Relaxed structures from a DFT study of these cases:
- H2 adsorbed on a full inhibitor layer of ethanol (bound by EtOH → C2H5O* + ½ H2; 6.7 per nm²) on bare TiN(100)
- the reaction C2H5O* + H2 → EtOH + H* at a full inhibitor layer of ethanol (bound by EtOH → C2H5O* + ½ H2; 6.7 per nm²) on bare TiN(100)

They can include metastable forms and reference structures, such as a clean host or a free molecule. Learned potentials proposed many of the starting structures, and made any amorphous part.

A slab (C24H60N80O12Ti80), relaxed in r2SCAN+rVV10 with the first 80 atoms held:
256
Lattice="13.3585 0 0 0 13.3585 0 0 0 27.5" pbc="T T F"
N 0 0 6
N 6.679 0 6
Ti 4.676 0.668 6
Ti 11.355 0.668 6
N 2.672 1.336 6
N 9.351 1.336 6
Ti 0.668 2.004 6
Ti 7.347 2.004 6
N 5.343 2.672 6
N 12.023 2.672 6
Ti 3.34 3.34 6
Ti 10.019 3.34 6
N 1.336 4.008 6
N 8.015 4.008 6
Ti 6.011 4.676 6
Ti 12.691 4.676 6
N 4.008 5.343 6
N 10.687 5.343 6
Ti 2.004 6.011 6
Ti 8.683 6.011 6
N 0 6.679 6
N 6.679 6.679 6
Ti 4.676 7.347 6
Ti 11.355 7.347 6
N 2.672 8.015 6
N 9.351 8.015 6
Ti 0.668 8.683 6
Ti 7.347 8.683 6
N 5.343 9.351 6
N 12.023 9.351 6
Ti 3.34 10.019 6
Ti 10.019 10.019 6
N 1.336 10.687 6
N 8.015 10.687 6
Ti 6.011 11.355 6
Ti 12.691 11.355 6
N 4.008 12.023 6
N 10.687 12.023 6
Ti 2.004 12.691 6
Ti 8.683 12.691 6
Ti 0 0 8.112
Ti 6.679 0 8.112
N 4.676 0.668 8.112
N 11.355 0.668 8.112
Ti 2.672 1.336 8.112
Ti 9.351 1.336 8.112
N 0.668 2.004 8.112
N 7.347 2.004 8.112
Ti 5.343 2.672 8.112
Ti 12.023 2.672 8.112
N 3.34 3.34 8.112
N 10.019 3.34 8.112
Ti 1.336 4.008 8.112
Ti 8.015 4.008 8.112
N 6.011 4.676 8.112
N 12.691 4.676 8.112
Ti 4.008 5.343 8.112
Ti 10.687 5.343 8.112
N 2.004 6.011 8.112
N 8.683 6.011 8.112
Ti 0 6.679 8.112
Ti 6.679 6.679 8.112
N 4.676 7.347 8.112
N 11.355 7.347 8.112
Ti 2.672 8.015 8.112
Ti 9.351 8.015 8.112
N 0.668 8.683 8.112
N 7.347 8.683 8.112
Ti 5.343 9.351 8.112
Ti 12.023 9.351 8.112
N 3.34 10.019 8.112
N 10.019 10.019 8.112
Ti 1.336 10.687 8.112
Ti 8.015 10.687 8.112
N 6.011 11.355 8.112
N 12.691 11.355 8.112
Ti 4.008 12.023 8.112
Ti 10.687 12.023 8.112
N 2.004 12.691 8.112
N 8.683 12.691 8.112
Ti 4.671 0.642 10.222
Ti 11.35 0.678 10.219
N 9.347 1.333 10.243
Ti 0.667 2.006 10.216
Ti 7.346 2.002 10.231
N 5.346 2.673 10.245
Ti 3.344 3.329 10.223
Ti 10.026 3.366 10.22
N 1.333 4.02 10.236
Ti 12.653 4.647 10.212
Ti 6.02 4.71 10.223
Ti 2.042 6.039 10.215
Ti 8.676 5.975 10.222
N 0.003 6.669 10.234
Ti 4.67 7.319 10.22
Ti 11.351 7.36 10.223
N 9.349 8.013 10.246
Ti 0.669 8.683 10.215
Ti 7.35 8.685 10.228
N 5.347 9.352 10.243
Ti 3.343 10.009 10.218
Ti 10.025 10.045 10.222
N 1.333 10.699 10.233
Ti 12.65 11.325 10.211
Ti 6.02 11.391 10.224
Ti 8.673 12.648 10.226
Ti 2.043 12.719 10.21
N 0.003 13.347 10.232
N 6.682 0.005 10.265
N 2.675 1.342 10.257
N 12.019 2.666 10.258
N 8.013 4 10.263
N 4.011 5.336 10.266
N 10.684 5.351 10.264
N 6.683 6.686 10.261
N 2.675 8.02 10.254
N 12.019 9.345 10.258
N 8.012 10.679 10.269
N 4.011 12.016 10.263
N 10.682 12.028 10.266
Ti 13.356 0.014 12.199
Ti 9.354 1.339 12.21
Ti 5.342 2.67 12.217
Ti 1.332 3.993 12.21
Ti 0.001 6.699 12.202
Ti 9.357 8.019 12.217
Ti 5.34 9.35 12.21
Ti 1.339 10.672 12.203
N 4.671 0.683 12.317
N 11.361 0.674 12.292
N 0.665 2.003 12.292
N 7.347 1.999 12.309
N 3.332 3.33 12.308
N 10.025 3.323 12.309
N 6.019 4.666 12.304
N 12.705 4.675 12.304
N 1.989 6.013 12.323
N 8.684 6.02 12.306
N 4.673 7.362 12.311
N 11.364 7.36 12.314
N 0.67 8.684 12.294
N 7.347 8.683 12.301
N 3.334 10.009 12.304
N 10.026 10.005 12.324
N 6.007 11.343 12.301
N 12.705 11.359 12.307
N 1.985 12.691 12.309
N 8.681 12.697 12.308
Ti 10.709 5.33 12.531
Ti 3.989 5.354 12.533
Ti 3.988 12.032 12.533
Ti 10.698 12.015 12.54
Ti 2.665 1.346 12.563
Ti 12.03 2.662 12.589
Ti 8.007 4.005 12.572
Ti 6.696 6.678 12.568
Ti 2.67 8.026 12.568
Ti 12.031 9.35 12.571
Ti 8.003 10.672 12.617
Ti 6.69 13.354 12.581
O 3.955 11.873 14.349
O 6.651 0.094 14.39
O 2.5 1.298 14.385
O 12.086 2.646 14.386
O 8.047 3.9 14.374
O 4.024 5.168 14.354
O 10.733 5.488 14.352
O 6.669 6.795 14.373
O 2.56 7.998 14.386
O 12.23 9.442 14.391
O 7.959 10.637 14.393
O 10.7 12.222 14.361
H 10.56 0.881 14.701
H 4.496 3.197 14.655
H 10.402 7.471 14.744
H 4.224 9.898 14.826
H 0.03 4.902 14.932
H 0.812 9.882 14.902
H 13.014 11.246 14.947
H 0.602 0.764 14.958
H 1.173 3.525 15.045
H 1.841 12.841 15.048
C 4.655 4.186 15.129
H 5.734 4.386 15.148
H 1.977 6.182 15.104
H 6.325 8.658 15.129
H 9.124 13.277 15.125
C 10.223 13.287 15.14
C 1.656 0.551 15.222
H 6.229 1.917 15.213
C 10.214 6.48 15.195
H 0.743 7.468 15.175
H 4.94 7.541 15.16
C 13.138 10.177 15.173
C 4.46 10.9 15.221
H 4.914 0.723 15.263
H 8.485 2.109 15.253
H 9.781 3.321 15.262
H 9.126 6.345 15.277
C 1.817 7.245 15.311
C 6.024 7.614 15.313
H 5.55 11.009 15.262
C 5.998 0.853 15.376
C 8.701 3.181 15.383
C 0.324 4.033 15.521
C 12.5 3.095 15.642
H 10.142 9.861 15.637
C 8.146 10.641 15.774
H 8.886 8.639 15.899
H 11.665 3.618 16.123
H 8.408 11.654 16.092
C 9.213 9.645 16.165
H 12.75 2.225 16.263
H 7.195 10.389 16.264
H 11.962 6.567 16.447
H 3.016 3.882 16.493
C 4.078 4.123 16.529
H 0.652 4.381 16.504
H 2.763 10.923 16.548
C 10.882 6.444 16.556
C 3.849 11.033 16.602
C 10.746 13.205 16.562
H 11.839 13.209 16.562
C 1.9 0.885 16.68
C 6.389 7.212 16.729
C 2.241 7.563 16.73
C 12.915 9.942 16.654
C 6.449 0.443 16.765
C 8.248 3.637 16.756
H 7.52 0.619 16.898
H 2.945 0.698 16.933
H 1.681 1.933 16.889
H 7.184 3.439 16.903
H 8.414 4.708 16.875
H 6.118 6.172 16.909
H 3.295 7.316 16.868
H 7.461 7.318 16.906
H 12.986 8.88 16.895
H 11.93 10.3 16.95
H 6.254 12.741 16.934
H 4.2 5.078 17.043
H 2.1 8.62 16.954
H 4.074 12.008 17.035
H 10.399 0.704 17.145
H 4.584 3.348 17.112
H 10.691 5.493 17.058
H 10.408 12.29 17.053
H 10.507 7.25 17.19
H 9.39 9.674 17.244
H 0.308 10.481 17.237
H 1.272 0.262 17.324
H 4.238 10.257 17.267
H 1.653 6.977 17.443
H 5.859 7.841 17.45
H 5.912 1.018 17.523
H 8.805 3.108 17.535

A slab (C22H56N80O11Ti80), relaxed in r2SCAN+rVV10 with the first 80 atoms held:
249
Lattice="13.3585 0 0 0 13.3585 0 0 0 27.5" pbc="T T F"
N 0 0 6
N 6.679 0 6
Ti 4.676 0.668 6
Ti 11.355 0.668 6
N 2.672 1.336 6
N 9.351 1.336 6
Ti 0.668 2.004 6
Ti 7.347 2.004 6
N 5.343 2.672 6
N 12.023 2.672 6
Ti 3.34 3.34 6
Ti 10.019 3.34 6
N 1.336 4.008 6
N 8.015 4.008 6
Ti 6.011 4.676 6
Ti 12.691 4.676 6
N 4.008 5.343 6
N 10.687 5.343 6
Ti 2.004 6.011 6
Ti 8.683 6.011 6
N 0 6.679 6
N 6.679 6.679 6
Ti 4.676 7.347 6
Ti 11.355 7.347 6
N 2.672 8.015 6
N 9.351 8.015 6
Ti 0.668 8.683 6
Ti 7.347 8.683 6
N 5.343 9.351 6
N 12.023 9.351 6
Ti 3.34 10.019 6
Ti 10.019 10.019 6
N 1.336 10.687 6
N 8.015 10.687 6
Ti 6.011 11.355 6
Ti 12.691 11.355 6
N 4.008 12.023 6
N 10.687 12.023 6
Ti 2.004 12.691 6
Ti 8.683 12.691 6
Ti 0 0 8.112
Ti 6.679 0 8.112
N 4.676 0.668 8.112
N 11.355 0.668 8.112
Ti 2.672 1.336 8.112
Ti 9.351 1.336 8.112
N 0.668 2.004 8.112
N 7.347 2.004 8.112
Ti 5.343 2.672 8.112
Ti 12.023 2.672 8.112
N 3.34 3.34 8.112
N 10.019 3.34 8.112
Ti 1.336 4.008 8.112
Ti 8.015 4.008 8.112
N 6.011 4.676 8.112
N 12.691 4.676 8.112
Ti 4.008 5.343 8.112
Ti 10.687 5.343 8.112
N 2.004 6.011 8.112
N 8.683 6.011 8.112
Ti 0 6.679 8.112
Ti 6.679 6.679 8.112
N 4.676 7.347 8.112
N 11.355 7.347 8.112
Ti 2.672 8.015 8.112
Ti 9.351 8.015 8.112
N 0.668 8.683 8.112
N 7.347 8.683 8.112
Ti 5.343 9.351 8.112
Ti 12.023 9.351 8.112
N 3.34 10.019 8.112
N 10.019 10.019 8.112
Ti 1.336 10.687 8.112
Ti 8.015 10.687 8.112
N 6.011 11.355 8.112
N 12.691 11.355 8.112
Ti 4.008 12.023 8.112
Ti 10.687 12.023 8.112
N 2.004 12.691 8.112
N 8.683 12.691 8.112
Ti 4.67 0.641 10.222
Ti 11.348 0.669 10.221
N 9.348 1.336 10.243
Ti 0.662 2.004 10.222
Ti 7.344 1.999 10.23
N 5.344 2.673 10.244
Ti 3.342 3.336 10.226
Ti 10.033 3.371 10.22
N 1.335 4.018 10.247
Ti 6.025 4.709 10.222
Ti 12.673 4.675 10.224
Ti 2.01 6.045 10.23
Ti 8.668 5.979 10.218
N 0.002 6.671 10.223
Ti 4.656 7.317 10.225
Ti 11.365 7.31 10.217
N 9.354 8.014 10.242
Ti 0.696 8.645 10.207
Ti 7.341 8.68 10.224
N 12.019 9.344 10.244
N 5.343 9.352 10.245
Ti 3.341 10.013 10.226
Ti 9.998 10.062 10.208
N 1.331 10.693 10.236
Ti 6.026 11.391 10.227
Ti 12.665 11.364 10.216
Ti 2.046 12.722 10.209
Ti 8.677 12.653 10.227
N 0.008 13.357 10.229
N 6.683 0.005 10.266
N 2.675 1.345 10.258
N 12.021 2.67 10.254
N 8.015 3.999 10.261
N 4.006 5.337 10.268
N 10.684 5.343 10.263
N 6.678 6.686 10.261
N 2.679 8.019 10.258
N 8.006 10.68 10.269
N 4.014 12.015 10.265
N 10.683 12.029 10.264
Ti 9.357 1.34 12.209
Ti 5.342 2.668 12.216
Ti 1.33 3.997 12.229
Ti 9.352 8.02 12.208
Ti 5.338 9.349 12.213
Ti 12.024 9.365 12.215
Ti 1.341 10.674 12.204
Ti 13.354 13.357 12.208
N 4.674 0.683 12.317
N 11.36 0.674 12.298
N 0.668 2.003 12.294
N 7.348 1.999 12.306
N 3.334 3.33 12.313
N 10.026 3.321 12.309
N 6.021 4.665 12.3
N 12.699 4.668 12.294
N 1.997 6.017 12.329
N 8.679 6.024 12.295
N 4.672 7.362 12.317
N 11.344 7.367 12.302
N 0.658 8.702 12.317
N 7.345 8.684 12.298
N 3.334 10.01 12.311
N 10.036 10.005 12.332
N 6.01 11.343 12.308
N 12.707 11.348 12.342
N 1.989 12.689 12.31
N 8.686 12.696 12.312
Ti 13.349 6.716 12.384
Ti 10.701 5.332 12.538
Ti 3.991 5.355 12.537
Ti 3.992 12.031 12.547
Ti 2.669 1.348 12.564
Ti 12.033 2.667 12.592
Ti 8.007 4.003 12.568
Ti 6.698 6.678 12.566
Ti 2.664 8.027 12.646
Ti 8.01 10.666 12.616
Ti 10.701 12.016 12.56
Ti 6.695 13.354 12.583
H 13.207 6.789 14.117
O 6.682 0.097 14.394
O 2.518 1.296 14.384
O 12.116 2.682 14.383
O 8.056 3.894 14.366
O 4.05 5.159 14.352
O 10.672 5.462 14.351
O 6.693 6.795 14.373
O 2.628 8.026 14.438
O 7.994 10.613 14.396
O 3.978 11.898 14.358
O 10.725 12.213 14.376
H 4.489 3.19 14.702
H 10.66 0.868 14.757
H 0.268 4.894 14.827
H 10.662 7.461 14.762
H 0.617 0.797 14.974
H 1.291 3.409 14.951
H 4.213 9.977 15.022
C 4.693 4.189 15.134
H 5.775 4.367 15.101
H 6.286 8.665 15.084
H 1.842 12.864 15.096
C 1.668 0.58 15.242
H 6.265 1.937 15.182
C 10.319 6.51 15.206
H 4.973 7.475 15.228
H 5.615 11.061 15.226
H 9.204 13.305 15.195
C 10.303 13.28 15.188
H 4.981 0.721 15.335
H 8.54 2.129 15.268
H 9.808 3.37 15.256
H 9.221 6.54 15.283
C 6.057 7.612 15.318
C 4.521 11 15.289
C 6.067 0.874 15.389
C 8.733 3.207 15.382
C 0.493 4.002 15.419
H 1.074 7.276 15.513
C 12.6 3.167 15.604
H 2.597 6.384 15.636
C 2.16 7.387 15.607
H 10.296 10.08 15.645
H 9.173 8.716 15.843
C 8.222 10.631 15.771
H 11.816 3.776 16.067
C 9.387 9.741 16.144
H 8.395 11.664 16.086
H 12.792 2.31 16.263
H 7.311 10.288 16.285
H 0.869 4.343 16.388
H 12.05 6.324 16.462
H 3.118 3.966 16.591
C 4.183 4.195 16.562
C 10.965 6.362 16.571
H 11.943 13.132 16.573
C 10.851 13.154 16.596
C 1.917 0.955 16.691
C 8.271 3.679 16.747
C 6.525 7.284 16.723
C 4.045 11.322 16.692
C 6.599 0.519 16.765
H 7.664 0.748 16.847
H 8.414 4.756 16.837
H 7.598 7.457 16.831
C 2.516 8.175 16.848
H 2.059 9.165 16.825
H 2.958 11.259 16.753
H 1.711 2.011 16.865
H 7.211 3.464 16.899
H 3.596 8.298 16.947
H 2.959 0.764 16.951
H 4.343 5.171 17.025
H 6.327 6.236 16.953
H 4.344 12.33 16.977
H 6.463 12.815 16.968
H 10.627 5.451 17.069
H 10.5 12.241 17.079
H 10.537 0.652 17.2
H 4.711 3.441 17.154
H 10.708 7.213 17.206
H 9.546 9.755 17.226
H 1.282 0.362 17.353
H 4.47 10.618 17.412
H 6.07 1.088 17.534
H 8.839 3.181 17.537
H 6.003 7.905 17.455
H 2.15 7.649 17.732

A slab (C24H60N80O12Ti80), relaxed in r2SCAN+rVV10 with the first 80 atoms held:
256
Lattice="13.3585 0 0 0 13.3585 0 0 0 27.5" pbc="T T F"
N 0 0 6
N 6.679 0 6
Ti 4.676 0.668 6
Ti 11.355 0.668 6
N 2.672 1.336 6
N 9.351 1.336 6
Ti 0.668 2.004 6
Ti 7.347 2.004 6
N 5.343 2.672 6
N 12.023 2.672 6
Ti 3.34 3.34 6
Ti 10.019 3.34 6
N 1.336 4.008 6
N 8.015 4.008 6
Ti 6.011 4.676 6
Ti 12.691 4.676 6
N 4.008 5.343 6
N 10.687 5.343 6
Ti 2.004 6.011 6
Ti 8.683 6.011 6
N 0 6.679 6
N 6.679 6.679 6
Ti 4.676 7.347 6
Ti 11.355 7.347 6
N 2.672 8.015 6
N 9.351 8.015 6
Ti 0.668 8.683 6
Ti 7.347 8.683 6
N 5.343 9.351 6
N 12.023 9.351 6
Ti 3.34 10.019 6
Ti 10.019 10.019 6
N 1.336 10.687 6
N 8.015 10.687 6
Ti 6.011 11.355 6
Ti 12.691 11.355 6
N 4.008 12.023 6
N 10.687 12.023 6
Ti 2.004 12.691 6
Ti 8.683 12.691 6
Ti 0 0 8.112
Ti 6.679 0 8.112
N 4.676 0.668 8.112
N 11.355 0.668 8.112
Ti 2.672 1.336 8.112
Ti 9.351 1.336 8.112
N 0.668 2.004 8.112
N 7.347 2.004 8.112
Ti 5.343 2.672 8.112
Ti 12.023 2.672 8.112
N 3.34 3.34 8.112
N 10.019 3.34 8.112
Ti 1.336 4.008 8.112
Ti 8.015 4.008 8.112
N 6.011 4.676 8.112
N 12.691 4.676 8.112
Ti 4.008 5.343 8.112
Ti 10.687 5.343 8.112
N 2.004 6.011 8.112
N 8.683 6.011 8.112
Ti 0 6.679 8.112
Ti 6.679 6.679 8.112
N 4.676 7.347 8.112
N 11.355 7.347 8.112
Ti 2.672 8.015 8.112
Ti 9.351 8.015 8.112
N 0.668 8.683 8.112
N 7.347 8.683 8.112
Ti 5.343 9.351 8.112
Ti 12.023 9.351 8.112
N 3.34 10.019 8.112
N 10.019 10.019 8.112
Ti 1.336 10.687 8.112
Ti 8.015 10.687 8.112
N 6.011 11.355 8.112
N 12.691 11.355 8.112
Ti 4.008 12.023 8.112
Ti 10.687 12.023 8.112
N 2.004 12.691 8.112
N 8.683 12.691 8.112
Ti 4.67 0.641 10.222
Ti 11.351 0.677 10.22
N 9.347 1.332 10.243
Ti 0.669 2.006 10.216
Ti 7.346 2.001 10.231
N 5.347 2.673 10.244
Ti 3.344 3.33 10.221
Ti 10.026 3.365 10.22
N 1.334 4.02 10.234
Ti 12.653 4.645 10.209
Ti 6.02 4.712 10.223
Ti 2.042 6.039 10.215
Ti 8.674 5.976 10.223
N 0.003 6.669 10.233
Ti 4.671 7.32 10.221
Ti 11.351 7.361 10.221
N 9.349 8.013 10.245
Ti 0.667 8.687 10.219
Ti 7.349 8.685 10.229
N 5.345 9.353 10.243
Ti 3.339 10.011 10.223
Ti 10.026 10.045 10.223
N 1.332 10.699 10.235
Ti 12.652 11.323 10.215
Ti 6.019 11.392 10.225
Ti 8.674 12.649 10.226
Ti 2.041 12.718 10.216
N 0.003 13.347 10.233
N 6.682 0.006 10.265
N 2.675 1.342 10.254
N 12.02 2.665 10.257
N 8.013 4 10.263
N 4.011 5.337 10.266
N 10.683 5.35 10.262
N 6.683 6.686 10.262
N 2.674 8.021 10.256
N 12.019 9.345 10.259
N 8.012 10.68 10.269
N 4.01 12.017 10.265
N 10.683 12.028 10.265
Ti 0 0.019 12.199
Ti 9.356 1.339 12.21
Ti 5.343 2.669 12.215
Ti 1.331 3.993 12.21
Ti -0.001 6.698 12.2
Ti 9.356 8.017 12.216
Ti 5.34 9.351 12.211
Ti 1.33 10.67 12.215
N 4.673 0.684 12.317
N 11.361 0.673 12.296
N 0.668 2.003 12.293
N 7.348 2 12.309
N 3.334 3.332 12.302
N 10.025 3.322 12.307
N 6.019 4.667 12.305
N 12.704 4.674 12.302
N 1.987 6.012 12.325
N 8.681 6.022 12.306
N 4.673 7.362 12.312
N 11.362 7.354 12.3
N 0.666 8.681 12.297
N 7.347 8.684 12.303
N 3.333 10.009 12.306
N 10.025 10.005 12.319
N 6.007 11.345 12.301
N 12.701 11.353 12.304
N 1.985 12.697 12.322
N 8.683 12.697 12.308
Ti 10.71 5.327 12.521
Ti 3.989 5.351 12.53
Ti 3.986 12.035 12.53
Ti 10.703 12.011 12.54
Ti 2.67 1.355 12.567
Ti 12.033 2.663 12.587
Ti 8.005 4.008 12.569
Ti 6.693 6.683 12.578
Ti 2.672 8.024 12.56
Ti 12.028 9.342 12.602
Ti 8.004 10.673 12.613
Ti 6.692 13.355 12.583
O 10.731 5.477 14.346
O 6.672 0.095 14.393
O 2.546 1.365 14.392
O 12.1 2.648 14.385
O 8.053 3.903 14.373
O 4.013 5.165 14.351
O 6.663 6.796 14.383
O 2.562 8.013 14.384
O 12.112 9.333 14.404
O 7.964 10.645 14.39
O 3.968 11.87 14.351
O 10.726 12.199 14.365
H 10.63 0.861 14.717
H 4.488 3.198 14.679
H 10.293 7.445 14.706
H 4.235 9.891 14.816
H 0.21 11.557 14.758
H 0.018 4.931 14.889
H 1.302 10.133 14.919
H 0.7 0.726 15.025
H 1.194 3.577 14.99
C 4.645 4.193 15.139
H 2.014 6.203 15.141
H 0.726 7.434 15.088
H 5.634 10.966 15.081
H 2.026 12.896 15.12
H 6.229 1.917 15.207
H 8.51 2.101 15.217
H 9.805 3.313 15.222
H 5.724 4.395 15.157
C 10.176 6.455 15.18
H 4.916 7.466 15.199
H 6.276 8.61 15.234
C 4.544 10.889 15.171
H 9.199 13.279 15.194
C 10.298 13.271 15.165
C 1.772 0.591 15.271
H 4.957 0.685 15.329
H 9.1 6.262 15.293
C 1.8 7.266 15.295
C 6.04 0.849 15.394
C 8.728 3.171 15.359
C 5.998 7.552 15.361
C 0.486 10.704 15.381
C 0.342 4.071 15.476
C 12.541 3.109 15.627
H 10.034 9.611 15.584
C 12.622 9.839 15.604
C 8.166 10.632 15.768
H 8.658 8.551 15.903
H 11.708 3.615 16.13
C 9.107 9.514 16.147
H 11.846 10.44 16.09
H 8.561 11.603 16.078
H 12.826 2.246 16.243
H 12.856 8.996 16.269
H 7.197 10.503 16.272
H 0.854 11.094 16.333
H 11.951 6.669 16.378
H 3.008 3.885 16.502
C 4.063 4.153 16.538
H 0.681 4.431 16.451
C 10.884 6.482 16.521
H 11.969 13.169 16.52
C 4.108 11.044 16.616
C 10.877 13.174 16.565
C 2.019 0.976 16.716
C 8.299 3.606 16.747
C 2.122 7.656 16.724
H 3.026 10.94 16.702
C 6.566 0.476 16.768
C 6.364 7.084 16.757
H 7.63 0.704 16.856
H 1.746 2.014 16.906
H 7.233 3.424 16.902
H 8.485 4.671 16.886
H 6.126 6.027 16.878
H 3.177 7.468 16.932
H 1.921 8.714 16.899
H 3.076 0.85 16.96
H 4.156 5.125 17.024
H 10.769 5.527 17.039
H 7.43 7.21 16.953
H 4.386 12.025 17.004
H 6.431 12.768 16.954
H 4.583 3.407 17.145
H 10.55 12.259 17.065
H 10.562 0.672 17.167
H 10.478 7.27 17.159
H 9.325 9.537 17.218
H 4.576 10.276 17.238
H 1.433 0.337 17.382
H 1.523 7.067 17.424
H 6.033 1.033 17.543
H 8.855 3.053 17.508
H 5.809 7.655 17.506
